Relaxed structures: Fm-3m CeO2(111) on F-43m BP(111)B

3 cells of CeO2(111) on 4 of BP(111)B, with [11-2] along [10-1]; the film is strained by −3.6% and −3.6% in the plane and +4.6% along its normal. The learned potential PET-MAD placed the film on the substrate, for up to three pairs of terminations. DFT then relaxed up to 6 Å on each side of the interface, with the rest of the substrate held and the rest of the film rigid, and the same atoms of each slab alone.

The interface (36 B, 18 Ce, 36 O and 36 P atoms), relaxed in r2SCAN+rVV10:
126
Lattice="6.4021 0 0 -3.201 5.5444 0 0 0 56" pbc="T T F"
B 0.001 0.061 6.913
B -1.555 2.751 6.912
B 1.553 2.755 6.912
P 1.666 0.895 7.091
P 4.736 0.891 7.092
P 3.2 3.703 7.143
P -0.001 3.779 7.088
B 1.612 0.921 9.132
B 4.798 0.921 9.133
B 0.004 3.706 9.13
B 3.204 3.699 9.184
P 0.004 1.849 9.776
P 3.204 1.844 9.792
P -1.592 4.624 9.791
P 1.598 4.625 9.792
B 0 1.848 11.749
B 3.201 1.848 11.749
B -1.601 4.62 11.749
B 1.601 4.62 11.749
P 0 0 12.403
P 3.201 0 12.403
P -1.601 2.772 12.403
P 1.601 2.772 12.403
B 0 0 14.363
B 3.201 0 14.363
B -1.6 2.772 14.363
B 1.601 2.772 14.363
P 1.601 0.924 15.016
P 4.802 0.924 15.016
P 0 3.696 15.016
P 3.201 3.696 15.016
B 1.601 0.924 16.976
B 4.802 0.924 16.976
B 0 3.696 16.976
B 3.201 3.696 16.976
P 0 1.848 17.63
P 3.201 1.848 17.63
P -1.601 4.62 17.63
P 1.601 4.62 17.63
B 0 1.848 19.59
B 3.201 1.848 19.59
B -1.601 4.62 19.59
B 1.601 4.62 19.59
P 0 0 20.243
P 3.201 0 20.243
P -1.6 2.772 20.243
P 1.601 2.772 20.243
B 0 0 22.204
B 3.201 0 22.204
B -1.601 2.772 22.204
B 1.601 2.772 22.204
P 1.601 0.924 22.857
P 4.802 0.924 22.857
P 0 3.696 22.857
P 3.201 3.696 22.857
B 1.604 0.921 24.807
B 4.817 0.913 24.818
B 0.009 3.697 24.836
B 3.201 3.714 24.821
P 3.218 1.856 25.387
P 0.006 1.844 25.47
P -1.594 4.619 25.475
P 1.601 4.62 25.557
B 3.269 1.885 27.276
B 0.011 1.827 27.435
B -1.597 4.621 27.444
B 1.649 4.654 27.65
P 3.15 0.099 28.092
P 1.653 2.69 28.071
P -1.585 2.761 28.085
P 0.083 0.03 28.19
B 2.328 1.384 29.455
O 2.445 1.494 30.771
O -0.736 3.366 31.148
O 2.395 5.168 31.167
Ce 4.661 1.496 31.932
Ce -1.882 5.107 31.941
Ce 1.321 3.422 31.986
O 0.398 1.486 32.709
O 3.467 3.254 32.715
O 0.245 5.285 32.737
O 4.626 1.497 34.318
O 1.352 3.379 34.322
O -1.858 5.148 34.32
Ce 0.307 1.49 35.199
Ce 3.511 3.339 35.199
Ce 0.304 5.196 35.195
O 2.442 1.493 35.993
O -0.758 3.343 36.018
O 2.44 5.189 36.019
O 0.308 1.494 37.627
O 3.509 3.342 37.627
O 0.308 5.19 37.627
Ce 2.442 1.494 38.459
Ce -0.759 3.342 38.459
Ce 2.442 5.19 38.459
O 4.575 1.494 39.291
O 1.374 3.342 39.291
O -1.827 5.19 39.291
O 2.442 1.494 40.902
O -0.759 3.342 40.902
O 2.442 5.19 40.902
Ce 4.576 1.494 41.734
Ce 1.375 3.342 41.734
Ce -1.826 5.19 41.734
O 0.307 1.494 42.566
O 3.508 3.342 42.566
O 0.307 5.19 42.566
O 4.574 1.493 44.161
O 1.373 3.341 44.161
O -1.828 5.189 44.161
Ce 0.305 1.494 44.987
Ce 3.506 3.343 44.987
Ce 0.305 5.191 44.987
O 2.439 1.493 45.831
O -0.762 3.341 45.831
O 2.439 5.189 45.831
O 0.307 1.493 47.418
O 3.508 3.341 47.418
O 0.307 5.19 47.418
Ce 2.441 1.493 48.255
Ce -0.76 3.341 48.255
Ce 2.441 5.19 48.255
O 4.574 1.495 49.095
O 1.373 3.343 49.095
O -1.828 5.191 49.095

The strained slab of Fm-3m CeO2(111) alone (18 Ce and 36 O atoms), relaxed in r2SCAN+rVV10:
54
Lattice="6.4021 0 0 -3.201 5.5444 0 0 0 32" pbc="T T F"
O 2.471 1.498 6.998
O -0.731 3.347 6.998
O 2.47 5.194 6.997
Ce 4.604 1.498 7.837
Ce 1.403 3.347 7.837
Ce -1.798 5.195 7.837
O 0.336 1.498 8.674
O 3.538 3.346 8.674
O 0.336 5.195 8.674
O 4.604 1.498 10.251
O 1.403 3.346 10.251
O -1.798 5.195 10.251
Ce 0.336 1.498 11.091
Ce 3.537 3.346 11.091
Ce 0.336 5.195 11.091
O 2.47 1.498 11.923
O -0.731 3.346 11.923
O 2.47 5.195 11.924
O 0.336 1.498 13.53
O 3.538 3.346 13.53
O 0.336 5.194 13.53
Ce 2.47 1.498 14.363
Ce -0.731 3.347 14.363
Ce 2.47 5.195 14.363
O 4.603 1.498 15.194
O 1.402 3.346 15.194
O -1.799 5.194 15.194
O 2.471 1.498 16.805
O -0.73 3.346 16.805
O 2.471 5.194 16.805
Ce 4.604 1.498 17.638
Ce 1.403 3.347 17.638
Ce -1.798 5.195 17.638
O 0.335 1.498 18.47
O 3.536 3.346 18.47
O 0.335 5.194 18.47
O 4.603 1.497 20.065
O 1.402 3.345 20.065
O -1.799 5.193 20.065
Ce 0.334 1.499 20.89
Ce 3.535 3.347 20.89
Ce 0.334 5.195 20.89
O 2.468 1.497 21.734
O -0.733 3.345 21.734
O 2.468 5.193 21.734
O 0.336 1.498 23.321
O 3.537 3.346 23.321
O 0.336 5.194 23.321
Ce 2.47 1.498 24.159
Ce -0.732 3.346 24.159
Ce 2.47 5.194 24.159
O 4.603 1.499 24.998
O 1.402 3.347 24.998
O -1.799 5.195 24.998
